Relaxed crystal structures

LaAcAl2O6 (Fm-3m), relaxed in HSE06:
{"group": "Fm-3m", "cell": {"a": 7.629}, "sites": [["Ac", "4a", 0, 0, 0], ["La", "4b", 0.5, 0.5, 0.5], ["Al", "8c", 0.25, 0.25, 0.25], ["O", "24d", 0, 0.25, 0.25]]}

LaY3O6 (Ia-3), relaxed in HSE06:
{"group": "Ia-3", "cell": {"a": 10.778}, "sites": [["Y", "24d", 0.2791, 0, 0.25], ["La", "8a", 0, 0, 0], ["O", "48e", 0.1044, 0.1462, 0.6313]]}

SrLaAlSiO6 (F-43m), relaxed in HSE06:
{"group": "F-43m", "cell": {"a": 7.442}, "sites": [["Al", "4a", 0, 0, 0], ["Si", "4b", 0.5, 0.5, 0.5], ["La", "4c", 0.25, 0.25, 0.25], ["Sr", "4d", 0.75, 0.75, 0.75], ["O", "24f", 0.2576, 0, 0]]}

LaNdAl2O6 (R32), relaxed in HSE06:
{"group": "R32", "cell": {"a": 5.344, "c": 12.98}, "sites": [["La", "3a", 0, 0, 0], ["Nd", "3b", 0, 0, 0.5], ["Al", "6c", 0, 0, 0.25], ["O", "9d", 0.5411, 0, 0], ["O", "9e", 0.4524, 0, 0.5]]}
